Relaxed structures from a DFT study of Mn on Ga's site at the threading screw (c-type) dislocation in GaN (P63mc)

They can include metastable forms and reference structures, such as a clean host or a free molecule. Learned potentials proposed many of the starting structures, and made any amorphous part.

The defect in the dipole's cell (Ga335MnN336, net moment 4 μB), relaxed in r2SCAN:
672
Lattice="17.5781 -19.2567 2.5678 20.6375 19.2567 -2.5087 0 0 10.3674" pbc="T T T"
N 15.378 13.298 -1.381
N 16.967 10.534 -1.335
N 23.311 10.566 -1.309
N 24.892 13.333 -1.296
N 20.138 10.553 -1.243
N 18.541 13.315 -1.184
N 21.717 13.327 -1.161
N 23.285 16.096 -0.992
Ga 13.753 8.694 -0.912
Ga 26.523 8.734 -0.899
N 20.107 16.087 -0.944
Ga 15.347 11.449 -0.793
Ga 15.349 5.947 -0.658
Ga 24.927 5.991 -0.692
Ga 16.944 8.701 -0.682
Ga 23.331 8.729 -0.675
Ga 24.924 11.48 -0.739
Ga 20.138 8.716 -0.6
Ga 18.535 11.46 -0.616
Ga 21.729 11.472 -0.599
Ga 16.929 14.209 -0.563
Ga 18.548 5.961 -0.511
Ga 21.741 5.974 -0.52
Ga 20.122 14.215 -0.458
Ga 23.317 14.224 -0.512
Ga 23.347 3.234 -0.357
N 4.245 3.238 -0.251
Ga 16.962 3.211 -0.329
Ga 20.157 3.222 -0.282
Ga 18.508 16.958 -0.235
Ga 21.697 16.966 -0.224
Ga 12.2 0.462 0.018
Ga 15.392 0.467 -0.01
Ga 18.579 0.47 0.002
Ga 21.757 0.48 0.012
Ga 24.919 0.487 -0.016
N 32.8 3.211 -0.002
N 7.494 3.227 0.058
N 9.263 0.387 0.233
Ga 2.627 2.288 0.231
Ga 23.396 -2.272 0.387
Ga 5.825 2.285 0.352
Ga 34.446 2.262 0.384
N 28.265 -3.187 0.509
Ga 13.829 -2.281 0.479
N 9.053 5.946 0.504
N 31.233 5.975 0.464
Ga 26.576 -2.258 0.64
N 29.582 3.225 0.624
Ga 31.236 2.255 0.65
N 10.621 8.699 0.7
N 29.657 8.737 0.724
Ga 24.981 -5.028 0.793
N 8.947 -3.141 0.772
N 10.741 3.211 0.808
Ga 32.867 5.02 0.842
N 7.428 -5.919 0.913
Ga 12.245 -5.019 0.903
Ga 10.635 -2.241 0.934
Ga 9.051 2.384 0.871
Ga 7.394 5.029 0.873
N 28.067 5.973 0.909
N 12.224 5.941 0.973
N 13.795 8.694 1.043
Ga 10.652 -7.764 1.134
Ga 26.569 -7.79 1.088
N 26.486 8.736 1.056
Ga 28.153 -5.013 1.206
N 31.383 -3.177 1.168
Ga 8.986 7.774 1.153
N 15.391 11.439 1.161
N 24.898 11.5 1.217
N 5.809 -3.16 1.311
N 26.514 3.167 1.315
Ga 29.712 5.029 1.296
N 15.377 5.918 1.299
N 24.91 5.955 1.263
N 16.967 8.686 1.273
N 23.316 8.722 1.28
N 18.552 11.466 1.338
Ga 9.062 -4.98 1.357
N 13.805 3.135 1.437
Ga 10.585 5.021 1.391
N 18.558 5.932 1.444
N 21.737 5.946 1.435
N 20.141 8.707 1.354
N 21.724 11.482 1.354
N 16.971 14.227 1.391
N 23.304 14.255 1.443
Ga 7.477 -7.765 1.49
Ga 29.741 -7.798 1.456
N 34.509 -3.168 1.531
Ga 12.165 7.782 1.54
Ga 28.116 7.808 1.53
N 20.133 14.239 1.496
Ga 29.743 -2.24 1.576
N 16.979 3.164 1.629
N 23.345 3.178 1.6
Ga 31.328 -5.044 1.701
N 7.16 -0.368 1.661
N 28.266 0.287 1.695
N 20.163 3.177 1.674
Ga 13.757 10.531 1.654
Ga 26.522 10.569 1.707
N 18.538 16.996 1.719
N 21.706 17.003 1.73
Ga 5.873 -5.028 1.779
N 4.158 -0.388 1.804
Ga 28.141 2.256 1.822
Ga 26.539 5.052 1.793
Ga 15.35 7.779 1.841
Ga 24.934 7.81 1.836
Ga 7.394 -2.25 1.885
N 1.013 -0.407 1.854
N 32.86 -0.376 1.878
N 36.053 -0.409 1.925
N 15.419 0.394 1.946
N 24.996 0.398 1.948
Ga 13.755 5.025 1.868
Ga 16.951 10.525 1.896
Ga 23.333 10.561 1.921
Ga 15.368 13.252 1.852
Ga 24.926 13.321 1.931
N 12.254 0.289 1.974
N 18.597 0.417 1.959
N 21.787 0.421 1.969
Ga 18.548 7.789 1.995
Ga 21.742 7.803 1.994
Ga 20.14 10.547 1.987
Ga 18.539 13.288 2.045
N 29.572 -0.317 2.057
Ga 12.233 2.218 2.053
Ga 16.955 5.04 2.095
Ga 23.346 5.055 2.071
Ga 21.73 13.304 2.068
N 18.604 -16.025 2.25
Ga 4.244 -2.278 2.185
Ga 32.895 -2.296 2.171
N 2.615 2.352 2.187
Ga 20.152 5.049 2.157
Ga 23.316 16.059 2.235
N 15.388 -16.032 2.304
N 17.021 -2.336 2.276
N 20.214 -2.328 2.261
N 23.419 -2.329 2.346
Ga 8.804 0.343 2.308
Ga 15.387 2.287 2.315
Ga 24.951 2.301 2.26
N 34.437 2.342 2.344
N 5.803 2.38 2.302
Ga 20.12 16.044 2.283
N 13.84 -2.36 2.431
Ga 18.572 2.299 2.393
Ga 21.763 2.306 2.388
N 16.999 -13.291 2.5
N 20.21 -13.287 2.51
N 18.617 -5.071 2.484
N 21.815 -5.066 2.536
N 13.788 -13.291 2.648
N 18.608 -10.55 2.604
N 17.012 -7.812 2.628
N 20.214 -7.809 2.617
N 15.422 -5.078 2.581
N 26.651 -2.366 2.616
Ga 2.594 0.462 2.588
Ga 5.713 0.474 2.583
N 31.225 2.419 2.637
N 23.425 -13.293 2.692
N 15.403 -10.552 2.68
N 21.815 -10.549 2.685
N 25.011 -5.061 2.748
Ga 17.012 -0.453 2.697
Ga 20.193 -0.446 2.7
Ga 23.386 -0.437 2.728
Ga 26.607 -0.446 2.747
Ga 34.468 0.442 2.693
Ga 31.353 0.54 2.701
Ga 37.645 0.453 2.667
Ga 17.007 -16.974 2.801
N 13.815 -7.812 2.79
N 23.414 -7.806 2.759
Ga 13.85 -0.458 2.75
N 8.964 2.27 2.827
N 7.422 5.059 2.827
N 32.846 5.08 2.797
N 25.017 -10.556 2.919
N 12.203 -10.532 2.902
N 12.234 -5.088 2.856
N 10.68 -2.42 2.894
N 26.603 -7.806 3.044
Ga 18.621 -3.201 2.977
Ga 21.808 -3.192 3.016
Ga 4.199 3.212 2.975
Ga 15.414 -14.228 3.121
Ga 18.604 -14.223 3.058
Ga 21.792 -14.222 3.147
N 10.61 -7.766 3.091
Ga 15.447 -3.208 3.064
Ga 10.719 -0.533 3.104
N 9.033 7.764 3.111
Ga 17.015 -11.472 3.234
Ga 20.201 -11.468 3.239
Ga 17.03 -5.96 3.201
Ga 20.211 -5.953 3.183
N 28.202 -5.076 3.164
Ga 25.002 -3.178 3.198
Ga 32.87 3.201 3.22
Ga 15.431 -8.719 3.338
Ga 18.614 -8.713 3.255
Ga 21.797 -8.711 3.325
Ga 23.391 -5.948 3.316
N 9.009 -4.988 3.318
Ga 7.377 3.178 3.271
N 29.635 5.042 3.257
Ga 13.827 -11.469 3.381
Ga 23.384 -11.471 3.404
N 29.787 -7.805 3.413
N 7.432 -7.75 3.447
Ga 13.855 -5.971 3.379
Ga 12.304 -3.238 3.361
N 10.629 4.97 3.353
Ga 24.975 -8.717 3.543
N 29.924 -2.509 3.511
N 12.206 7.751 3.498
N 28.069 7.801 3.488
Ga 12.24 -8.699 3.564
Ga 26.555 -5.961 3.617
N 13.79 10.528 3.61
Ga 10.652 -11.46 3.671
Ga 10.655 -5.929 3.72
N 31.415 -5.093 3.652
N 5.841 -4.977 3.737
Ga 28.182 -3.249 3.732
N 26.465 5.043 3.747
Ga 8.98 5.923 3.728
Ga 31.29 5.952 3.687
N 26.487 10.569 3.663
N 7.426 -2.17 3.844
N 27.967 2.242 3.773
N 13.8 4.985 3.826
N 15.379 7.763 3.797
N 24.897 7.805 3.79
N 16.963 10.537 3.85
N 15.37 13.306 3.806
Ga 9.063 -8.69 3.892
Ga 28.151 -8.72 3.877
Ga 29.632 3.218 3.857
N 18.555 7.78 3.949
N 21.727 7.795 3.948
Ga 10.574 8.696 3.927
N 20.136 10.554 3.94
N 23.311 10.565 3.875
N 24.892 13.332 3.888
Ga 29.748 -5.977 4.048
Ga 9.078 -3.162 3.976
N 12.245 2.177 3.998
Ga 10.568 3.136 4
N 16.971 5.012 4.05
N 23.31 5.037 4.024
Ga 29.703 8.725 3.951
N 18.538 13.317 4
N 21.716 13.327 4.023
Ga 7.476 -5.926 4.14
N 32.972 -2.268 4.121
N 4.249 -2.231 4.141
Ga 29.73 -0.719 4.127
N 20.144 5.027 4.11
Ga 28.107 5.977 4.14
N 24.874 2.272 4.211
Ga 12.157 5.929 4.2
N 20.104 16.088 4.24
N 23.285 16.096 4.192
N 15.388 2.247 4.269
N 18.565 2.265 4.348
N 21.733 2.273 4.342
Ga 13.751 8.697 4.271
Ga 26.521 8.732 4.284
Ga 31.383 -3.315 4.43
Ga 15.343 11.454 4.392
Ga 24.923 11.479 4.445
Ga 5.892 -3.173 4.536
N 2.638 0.501 4.541
N 5.845 0.535 4.515
Ga 26.501 3.252 4.531
Ga 15.348 5.948 4.525
Ga 24.925 5.987 4.491
Ga 16.942 8.703 4.502
Ga 23.33 8.729 4.509
N 34.484 0.481 4.648
N 37.663 0.491 4.622
Ga 20.137 8.718 4.583
Ga 18.533 11.462 4.568
Ga 21.729 11.472 4.584
Ga 16.926 14.213 4.621
N 13.78 -0.507 4.707
N 16.983 -0.49 4.652
N 20.165 -0.483 4.654
N 23.321 -0.482 4.682
N 26.403 -0.49 4.708
N 31.301 0.415 4.663
Ga 13.747 3.198 4.659
Ga 18.546 5.963 4.672
Ga 21.738 5.977 4.664
Ga 20.121 14.215 4.727
Ga 23.316 14.224 4.672
N 16.999 -16.917 4.758
Ga 34.515 -3.228 4.756
Ga 23.332 3.239 4.828
N 18.604 -3.227 4.932
Ga 7.505 -0.402 4.899
Ga 28.008 0.502 4.906
N 4.246 3.239 4.933
Ga 16.959 3.212 4.855
Ga 20.15 3.224 4.901
N 18.602 -14.175 5.012
N 15.397 -3.23 5.021
N 21.809 -3.225 4.973
Ga 4.253 -0.448 5.038
Ga 18.504 16.959 4.95
Ga 21.695 16.966 4.96
N 15.402 -14.181 5.077
N 21.8 -14.168 5.1
N 20.215 -5.965 5.137
Ga 1.049 -0.46 5.083
Ga 32.884 -0.501 5.097
N 10.466 -0.404 5.085
N 17.006 -11.443 5.188
N 20.209 -11.439 5.192
N 18.611 -8.704 5.208
N 17.008 -5.966 5.156
N 25.017 -3.223 5.158
Ga 36.077 -0.474 5.152
Ga 12.2 0.462 5.202
Ga 15.389 0.467 5.174
Ga 18.574 0.47 5.186
Ga 21.745 0.481 5.195
Ga 24.888 0.509 5.171
N 7.495 3.228 5.242
N 32.812 3.215 5.18
N 13.804 -11.441 5.336
N 15.406 -8.703 5.292
N 21.816 -8.707 5.279
N 13.798 -5.959 5.336
N 23.421 -5.967 5.273
N 12.169 -3.203 5.324
N 23.412 -11.451 5.358
N 9.263 0.387 5.417
Ga 2.63 2.288 5.415
Ga 15.411 -16.06 5.529
Ga 18.597 -16.051 5.478
N 12.2 -8.696 5.52
N 25.017 -8.721 5.5
Ga 17.012 -2.283 5.505
Ga 20.2 -2.279 5.489
Ga 5.826 2.286 5.536
N 10.609 -11.455 5.628
N 26.62 -5.961 5.576
Ga 23.385 -2.266 5.57
Ga 34.456 2.262 5.566
N 31.236 5.975 5.644
Ga 17.01 -13.303 5.728
Ga 20.193 -13.297 5.738
N 10.591 -5.93 5.68
Ga 18.614 -5.035 5.714
N 28.244 -3.173 5.69
Ga 13.828 -2.281 5.663
N 9.053 5.947 5.687
Ga 18.608 -10.545 5.834
N 9.02 -8.693 5.849
N 28.199 -8.73 5.834
Ga 20.206 -7.788 5.847
Ga 15.429 -5.036 5.811
Ga 21.8 -5.03 5.765
Ga 26.556 -2.237 5.809
Ga 31.259 2.242 5.821
N 29.594 3.223 5.802
Ga 13.83 -13.3 5.874
Ga 23.377 -13.304 5.918
Ga 15.424 -10.545 5.909
Ga 21.793 -10.545 5.914
Ga 17.02 -7.79 5.858
N 10.621 8.702 5.884
N 29.657 8.737 5.908
Ga 13.835 -7.787 6.02
Ga 23.391 -7.789 5.988
N 29.788 -5.955 6.005
Ga 24.979 -5.02 5.977
N 8.947 -3.142 5.955
N 10.741 3.212 5.991
Ga 32.872 5.021 6.025
Ga 24.979 -10.557 6.147
Ga 12.24 -10.54 6.129
N 7.428 -5.92 6.097
Ga 12.245 -5.019 6.087
Ga 10.634 -2.241 6.118
Ga 9.051 2.384 6.055
Ga 7.394 5.029 6.057
N 28.067 5.972 6.095
N 12.224 5.943 6.157
N 13.794 8.697 6.227
N 26.485 8.737 6.24
Ga 10.65 -7.765 6.318
Ga 26.567 -7.787 6.272
Ga 8.987 7.776 6.336
N 15.386 11.449 6.345
Ga 28.146 -5.002 6.385
N 31.352 -3.154 6.368
N 24.903 5.963 6.446
N 24.897 11.5 6.401
Ga 9.062 -4.981 6.541
N 5.809 -3.161 6.495
N 26.483 3.189 6.48
Ga 29.72 5.036 6.477
N 15.376 5.92 6.483
N 16.965 8.69 6.456
N 20.139 8.709 6.537
N 23.313 8.726 6.463
N 18.55 11.469 6.522
N 21.722 11.484 6.538
Ga 29.738 -7.793 6.639
N 13.805 3.136 6.621
Ga 10.585 5.022 6.575
N 18.556 5.934 6.627
N 21.735 5.948 6.619
N 16.965 14.234 6.575
N 23.303 14.256 6.627
Ga 7.476 -7.766 6.673
N 34.503 -3.165 6.714
Ga 12.165 7.784 6.724
Ga 28.116 7.809 6.714
N 20.13 14.241 6.68
Ga 29.706 -2.189 6.75
N 7.16 -0.369 6.844
N 16.978 3.165 6.812
N 23.34 3.181 6.787
Ga 13.756 10.535 6.838
Ga 31.315 -5.034 6.885
N 28.22 0.387 6.875
N 20.161 3.178 6.858
Ga 26.522 10.57 6.89
N 18.53 16.998 6.904
N 21.702 17.004 6.914
Ga 5.873 -5.028 6.963
N 1.013 -0.407 7.038
N 4.158 -0.389 6.988
Ga 28.135 2.338 6.963
Ga 26.53 5.061 6.974
Ga 15.349 7.781 7.025
Ga 24.931 7.815 7.02
Ga 15.358 13.266 7.034
Ga 7.393 -2.251 7.069
N 32.856 -0.369 7.07
N 36.052 -0.409 7.111
N 15.418 0.394 7.13
N 18.596 0.417 7.143
N 24.988 0.409 7.141
Ga 13.755 5.026 7.052
Ga 16.948 10.53 7.079
Ga 23.332 10.563 7.104
Ga 24.925 13.322 7.115
N 12.253 0.29 7.158
N 21.783 0.423 7.153
Ga 12.233 2.219 7.237
Ga 18.546 7.791 7.179
Ga 21.74 7.805 7.178
Ga 20.138 10.549 7.17
Ga 18.534 13.292 7.229
N 29.485 -0.259 7.27
Ga 16.955 5.041 7.279
Ga 20.151 5.05 7.341
Ga 23.344 5.058 7.255
Ga 21.727 13.306 7.251
N 18.607 -16.023 7.433
Ga 4.243 -2.278 7.369
N 20.213 -2.327 7.445
Ga 32.887 -2.288 7.353
Ga 24.952 2.312 7.447
N 2.616 2.351 7.371
Ga 23.314 16.06 7.418
N 15.394 -16.029 7.487
N 17.021 -2.336 7.46
N 23.416 -2.325 7.53
Ga 8.804 0.343 7.492
Ga 15.386 2.287 7.499
N 34.445 2.343 7.526
N 5.803 2.38 7.486
Ga 20.115 16.046 7.467
N 13.839 -2.36 7.615
Ga 18.571 2.299 7.577
Ga 21.761 2.307 7.572
N 17 -13.289 7.683
N 20.211 -13.286 7.693
N 18.617 -5.071 7.668
N 21.815 -5.064 7.72
N 13.791 -13.289 7.831
N 18.609 -10.549 7.788
N 17.013 -7.812 7.811
N 20.215 -7.808 7.801
N 15.422 -5.078 7.765
N 26.646 -2.338 7.782
Ga 2.594 0.462 7.772
Ga 5.713 0.474 7.766
N 31.244 2.423 7.812
N 23.425 -13.292 7.876
N 15.404 -10.551 7.863
N 21.816 -10.548 7.868
N 23.416 -7.803 7.943
N 25.012 -5.051 7.932
Ga 13.85 -0.458 7.934
Ga 17.012 -0.452 7.881
Ga 20.192 -0.445 7.884
Ga 23.384 -0.433 7.911
Ga 34.465 0.444 7.879
Ga 31.336 0.545 7.882
Ga 37.644 0.453 7.852
Ga 17.012 -16.974 7.985
N 13.815 -7.812 7.974
N 12.233 -5.088 8.039
Ga 26.599 -0.419 7.953
N 8.965 2.269 8.011
N 7.423 5.058 8.01
N 32.853 5.084 7.981
N 25.018 -10.554 8.103
N 12.203 -10.532 8.085
N 10.68 -2.42 8.078
Ga 18.606 -14.222 8.242
N 26.604 -7.801 8.228
Ga 15.447 -3.208 8.248
Ga 18.621 -3.201 8.161
Ga 21.808 -3.191 8.2
Ga 4.2 3.211 8.159
Ga 15.416 -14.227 8.305
Ga 21.792 -14.221 8.33
N 10.61 -7.767 8.275
N 28.201 -5.061 8.344
Ga 10.718 -0.533 8.288
N 9.033 7.763 8.294
Ga 17.016 -11.471 8.417
Ga 20.202 -11.467 8.423
Ga 18.615 -8.713 8.439
Ga 17.03 -5.96 8.385
Ga 20.211 -5.952 8.366
Ga 25.006 -3.165 8.382
Ga 32.88 3.204 8.402
N 29.656 5.069 8.434
Ga 15.432 -8.718 8.521
Ga 21.798 -8.709 8.508
Ga 23.393 -5.944 8.499
N 9.009 -4.988 8.502
Ga 12.303 -3.238 8.544
Ga 7.377 3.178 8.454
N 10.63 4.969 8.537
Ga 13.828 -11.468 8.565
Ga 23.385 -11.47 8.587
N 29.786 -7.798 8.596
N 7.432 -7.75 8.631
Ga 13.855 -5.97 8.563
Ga 12.241 -8.699 8.747
Ga 24.976 -8.715 8.726
N 29.889 -2.421 8.718
N 12.207 7.749 8.682
N 28.071 7.807 8.67
Ga 26.556 -5.954 8.8
N 31.4 -5.067 8.834
N 13.793 10.524 8.793
N 26.487 10.571 8.846
Ga 10.654 -11.458 8.853
Ga 10.655 -5.929 8.904
N 5.841 -4.977 8.921
Ga 28.172 -3.236 8.911
N 28.018 2.337 8.875
N 26.469 5.056 8.93
Ga 8.981 5.922 8.912
Ga 31.303 5.967 8.873
N 7.425 -2.17 9.028
Ga 29.668 3.247 9.03
N 13.801 4.984 9.009
N 15.38 7.762 8.98
N 24.898 7.807 8.974
Ga 9.063 -8.689 9.076
Ga 28.151 -8.717 9.06
N 18.556 7.778 9.132
N 21.728 7.793 9.132
Ga 10.574 8.694 9.111
Ga 29.705 8.729 9.135
Ga 29.744 -5.97 9.234
Ga 9.078 -3.162 9.16
N 12.246 2.177 9.181
Ga 10.569 3.136 9.184
N 16.973 5.011 9.234
N 23.315 5.034 9.209
Ga 7.476 -5.926 9.323
N 32.962 -2.256 9.301
N 4.247 -2.231 9.325
Ga 29.614 -0.628 9.316
N 20.147 5.025 9.294
Ga 28.117 5.983 9.321
N 24.906 2.274 9.403
Ga 12.158 5.928 9.384
N 15.39 2.247 9.453
N 18.569 2.264 9.532
N 21.744 2.272 9.526
Ga 31.362 -3.284 9.602
Ga 5.891 -3.173 9.72
N 2.633 0.501 9.725
N 5.843 0.534 9.699
Ga 26.536 3.27 9.714
N 16.986 -0.489 9.836
N 20.173 -0.482 9.839
N 34.451 0.481 9.833
N 37.651 0.49 9.807
Ga 13.749 3.198 9.843
N 17.002 -16.917 9.942
Ga 34.504 -3.222 9.94
N 26.444 -0.556 9.914
N 13.782 -0.506 9.891
N 23.338 -0.483 9.866
N 31.217 0.412 9.851
N 18.607 -3.226 10.116
Ga 7.504 -0.402 10.083
Mn 27.862 0.737 10.109
N 18.603 -14.175 10.196
N 15.398 -3.229 10.204
N 21.814 -3.224 10.157
Ga 4.25 -0.448 10.221
N 15.405 -14.18 10.26
N 21.801 -14.168 10.284
N 17.009 -5.965 10.339
N 20.216 -5.965 10.321
N 25.026 -3.235 10.344
Ga 1.042 -0.459 10.266
Ga 32.839 -0.499 10.277
Ga 36.058 -0.471 10.334
N 10.466 -0.404 10.269
N 17.007 -11.442 10.371
N 20.209 -11.44 10.376
N 18.612 -8.703 10.392
N 23.412 -11.451 10.542
N 13.807 -11.439 10.52
N 15.407 -8.702 10.475
N 21.816 -8.707 10.462
N 13.799 -5.958 10.519
N 23.422 -5.97 10.456
N 12.17 -3.202 10.508
Ga 15.415 -16.059 10.713
Ga 18.599 -16.051 10.661
N 12.203 -8.692 10.703
N 25.018 -8.722 10.683
Ga 17.014 -2.283 10.689
Ga 20.204 -2.279 10.673
N 10.615 -11.445 10.81
N 26.625 -5.965 10.76
Ga 17.012 -13.302 10.912
Ga 20.194 -13.297 10.922
N 10.592 -5.928 10.864
Ga 18.615 -5.034 10.897
Ga 21.802 -5.031 10.949
Ga 18.608 -10.544 11.018
N 9.021 -8.69 11.032
N 28.201 -8.733 11.018
Ga 17.021 -7.789 11.042
Ga 20.207 -7.788 11.03
Ga 15.43 -5.035 10.995
Ga 13.835 -13.297 11.058
Ga 23.377 -13.304 11.102
Ga 15.426 -10.544 11.093
Ga 21.794 -10.545 11.097
Ga 13.836 -7.785 11.204
Ga 23.391 -7.791 11.172
N 29.795 -5.963 11.19
Ga 24.98 -10.558 11.331
Ga 12.244 -10.534 11.313
